Relaxed structures: P63/mmc Nb2GaC(0001) on P63mc CdS(0001)A

7 cells of Nb2GaC(0001) on 4 of CdS(0001)A, with [1-540] along [11-20]; the film is strained by +0.3% and +0.3% in the plane and −0.2% along its normal. The learned potential PET-MAD placed the film on the substrate, for up to three pairs of terminations. DFT then relaxed up to 6 Å on each side of the interface, with the rest of the substrate held and the rest of the film rigid, and the same atoms of each slab alone.

The interface (14 C, 28 Cd, 14 Ga, 28 Nb and 28 S atoms), relaxed in r2SCAN+rVV10:
112
Lattice="8.2985 0 0 -4.1492 7.1867 0 0 0 48" pbc="T T F"
Cd -0.062 2.398 6.614
S 4.138 4.802 7.545
S 1.906 1.29 7.911
S 6.316 1.287 7.909
S -0.014 4.655 7.911
Cd 4.098 2.542 8.57
Cd 2.188 5.937 8.569
Cd -2.219 5.955 8.586
Cd -0.033 2.427 9.315
S 4.149 2.393 11.18
S -2.072 5.99 11.19
S 2.072 5.99 11.183
S 0.002 2.389 11.688
Cd 2.075 1.198 12.105
Cd 6.224 1.198 12.105
Cd 0 4.791 12.105
Cd 4.149 4.791 12.105
S 2.075 1.198 14.646
S 6.224 1.198 14.646
S 0 4.791 14.646
S 4.149 4.791 14.646
Cd 0 2.396 15.486
Cd 4.149 2.396 15.486
Cd -2.075 5.989 15.486
Cd 2.075 5.989 15.486
S 0 2.396 18.026
S 4.149 2.396 18.026
S -2.075 5.989 18.026
S 2.075 5.989 18.026
Cd 2.075 1.198 18.866
Cd 6.224 1.198 18.866
Cd 0 4.791 18.866
Cd 4.149 4.791 18.866
S 2.075 1.198 21.407
S 6.224 1.198 21.407
S 0 4.791 21.407
S 4.149 4.791 21.407
Cd 0 2.396 22.247
Cd 4.149 2.396 22.247
Cd -2.075 5.989 22.247
Cd 2.075 5.989 22.247
S 0.028 2.372 24.775
S 4.364 2.479 24.799
S 2.124 6.038 24.772
S -2.11 6.076 24.771
Cd 2.162 1.306 25.646
Cd -0.037 4.808 25.572
Cd 4.152 4.858 25.663
Cd 6.336 1.17 25.794
Cd -0.992 6.282 27.818
Cd 3.495 2.171 27.911
Cd 1.27 4.154 27.875
S 4.224 5.177 28.433
S 5.924 0.084 28.464
S 0.7 1.103 28.525
S -1.684 3.186 28.503
Nb 5.425 1.77 30.241
Nb 0.056 2.756 30.249
Nb -2.329 4.836 30.223
Nb 3.603 6.896 30.152
Nb 2.411 0.76 30.286
Nb 3.066 3.872 30.265
Nb 0.676 5.921 30.283
C -0.525 4.539 31.447
C 4.214 0.409 31.467
C 7.166 1.446 31.453
C 1.872 2.473 31.453
C 4.82 3.505 31.464
C 2.416 5.539 31.466
C -2.893 6.567 31.458
Nb 0.647 1.089 32.643
Nb 3.639 2.13 32.649
Nb 6.004 0.079 32.656
Nb -1.711 3.169 32.665
Nb 1.244 4.15 32.657
Nb 4.2 5.234 32.653
Nb -1.122 6.228 32.657
Ga 2.444 0.757 34.825
Ga 5.408 1.784 34.825
Ga 0.073 2.81 34.825
Ga 3.037 3.837 34.825
Ga -2.298 4.863 34.825
Ga 0.666 5.89 34.825
Ga 3.63 6.917 34.825
Nb 5.997 0.072 36.982
Nb 0.662 1.099 36.982
Nb 3.626 2.126 36.982
Nb -1.709 3.152 36.982
Nb 1.255 4.179 36.982
Nb 4.219 5.206 36.982
Nb -1.116 6.232 36.982
C 4.218 0.414 38.201
C 7.181 1.441 38.201
C 1.847 2.467 38.201
C 4.81 3.494 38.201
C -0.524 4.521 38.201
C 2.439 5.547 38.201
C -2.895 6.574 38.201
Nb 2.442 0.756 39.422
Nb 5.405 1.783 39.422
Nb 0.071 2.809 39.422
Nb 3.034 3.836 39.422
Nb -2.3 4.863 39.422
Nb 0.663 5.889 39.422
Nb 3.627 6.916 39.422
Ga 6.006 0.069 41.52
Ga 0.671 1.095 41.52
Ga 3.635 2.122 41.52
Ga -1.7 3.149 41.52
Ga 1.264 4.175 41.52
Ga 4.228 5.202 41.52
Ga -1.107 6.229 41.52

The strained slab of P63/mmc Nb2GaC(0001) alone (14 C, 14 Ga and 28 Nb atoms), relaxed in r2SCAN+rVV10:
56
Lattice="8.2985 0 0 -4.1492 7.1867 0 0 0 25.6" pbc="T T F"
Nb 2.505 0.777 7.166
Nb 5.469 1.804 7.166
Nb 0.134 2.831 7.166
Nb 3.098 3.857 7.166
Nb -2.237 4.884 7.166
Nb 0.727 5.911 7.166
Nb 3.69 6.938 7.166
C 4.271 0.44 8.306
C 7.235 1.466 8.306
C 1.9 2.493 8.306
C 4.864 3.52 8.306
C -0.471 4.546 8.306
C 2.493 5.573 8.306
C -2.842 6.6 8.306
Nb 6.037 0.103 9.543
Nb 0.702 1.13 9.543
Nb 3.666 2.156 9.543
Nb -1.668 3.183 9.543
Nb 1.295 4.21 9.543
Nb 4.259 5.236 9.543
Nb -1.076 6.263 9.543
Ga 2.495 0.784 11.713
Ga 5.458 1.81 11.713
Ga 0.124 2.837 11.713
Ga 3.087 3.864 11.713
Ga -2.247 4.89 11.713
Ga 0.717 5.917 11.713
Ga 3.68 6.944 11.713
Nb 6.047 0.099 13.87
Nb 0.713 1.126 13.87
Nb 3.676 2.153 13.87
Nb -1.658 3.179 13.87
Nb 1.305 4.206 13.87
Nb 4.269 5.233 13.87
Nb -1.066 6.259 13.87
C 4.268 0.441 15.09
C 7.232 1.468 15.09
C 1.897 2.494 15.09
C 4.861 3.521 15.09
C -0.474 4.548 15.09
C 2.49 5.574 15.09
C -2.845 6.601 15.09
Nb 2.492 0.783 16.311
Nb 5.456 1.809 16.311
Nb 0.121 2.836 16.311
Nb 3.085 3.863 16.311
Nb -2.25 4.889 16.311
Nb 0.714 5.916 16.311
Nb 3.678 6.943 16.311
Ga 6.057 0.096 18.408
Ga 0.722 1.122 18.408
Ga 3.686 2.149 18.408
Ga -1.649 3.176 18.408
Ga 1.315 4.202 18.408
Ga 4.279 5.229 18.408
Ga -1.056 6.256 18.408

The interface (14 C, 28 Cd, 14 Ga, 28 Nb and 28 S atoms), relaxed in r2SCAN+rVV10:
112
Lattice="8.2985 0 0 -4.1492 7.1867 0 0 0 50.4" pbc="T T F"
S 2.058 1.144 7.471
S -0.062 4.819 7.474
S 4.183 4.824 7.476
Cd -2.087 5.992 8.433
Cd 0.375 2.621 8.456
Cd 3.745 2.622 8.452
Cd 2.059 5.546 8.451
S -0.014 2.397 10.946
S 4.146 2.396 10.943
S 2.067 5.999 10.942
S -2.083 5.993 10.997
Cd 2.066 1.191 11.779
Cd 6.214 1.201 11.778
Cd -0.017 4.802 11.778
Cd 4.15 4.799 11.778
S 2.075 1.198 14.32
S 6.224 1.198 14.32
S 0 4.791 14.32
S 4.149 4.791 14.32
Cd 0 2.396 15.159
Cd 4.149 2.396 15.159
Cd -2.075 5.989 15.159
Cd 2.075 5.989 15.159
S 0 2.396 17.7
S 4.149 2.396 17.7
S -2.075 5.989 17.7
S 2.075 5.989 17.7
Cd 2.075 1.198 18.54
Cd 6.224 1.198 18.54
Cd 0 4.791 18.54
Cd 4.149 4.791 18.54
S 2.075 1.198 21.08
S 6.224 1.198 21.08
S 0 4.791 21.08
S 4.149 4.791 21.08
Cd 0 2.396 21.92
Cd 4.149 2.396 21.92
Cd -2.075 5.989 21.92
Cd 2.075 5.989 21.92
S 0 2.396 24.461
S 4.149 2.396 24.461
S -2.075 5.989 24.461
S 2.075 5.989 24.461
Cd 2.104 1.181 25.245
Cd 6.183 1.17 25.286
Cd 0.007 4.844 25.282
Cd 4.137 4.791 25.391
S 6.104 1.027 27.8
S 1.984 1.231 27.784
S 0.042 5.042 27.805
Cd -0.144 2.524 27.909
S 4.231 4.68 27.93
Cd 4.008 2.255 28.993
Cd 2.24 5.852 29.03
Cd -2.144 6.159 29
S -1.604 3.298 30.044
Nb 2.512 0.824 31.634
Nb 3.085 3.932 31.647
Nb 5.495 1.852 31.666
Nb 0.134 2.868 31.699
Nb -2.203 4.955 31.724
Nb 0.785 5.972 31.684
Nb 3.735 6.955 31.671
C 4.258 0.466 32.833
C 7.264 1.501 32.845
C 1.962 2.547 32.837
C 4.87 3.562 32.826
C -0.437 4.594 32.858
C 2.513 5.629 32.86
C -2.837 6.689 32.883
Nb 6.048 0.151 34.066
Nb 0.734 1.189 34.07
Nb 3.7 2.197 34.055
Nb -1.66 3.219 34.088
Nb 1.326 4.247 34.073
Nb 4.275 5.29 34.077
Nb -1.064 6.311 34.078
Ga 2.516 0.833 36.238
Ga 5.479 1.859 36.238
Ga 0.145 2.886 36.238
Ga 3.108 3.913 36.238
Ga -2.226 4.939 36.238
Ga 0.737 5.966 36.238
Ga 3.701 6.993 36.238
Nb 6.068 0.148 38.395
Nb 0.734 1.175 38.395
Nb 3.697 2.202 38.395
Nb -1.637 3.228 38.395
Nb 1.326 4.255 38.395
Nb 4.29 5.282 38.395
Nb -1.045 6.308 38.395
C 4.289 0.49 39.615
C 7.253 1.517 39.615
C 1.918 2.543 39.615
C 4.882 3.57 39.615
C -0.453 4.597 39.615
C 2.511 5.623 39.615
C -2.824 6.65 39.615
Nb 2.513 0.832 40.836
Nb 5.477 1.858 40.836
Nb 0.142 2.885 40.836
Nb 3.106 3.912 40.836
Nb -2.229 4.938 40.836
Nb 0.735 5.965 40.836
Nb 3.699 6.992 40.836
Ga 6.078 0.145 42.933
Ga 0.743 1.171 42.933
Ga 3.707 2.198 42.933
Ga -1.628 3.225 42.933
Ga 1.336 4.251 42.933
Ga 4.299 5.278 42.933
Ga -1.035 6.305 42.933
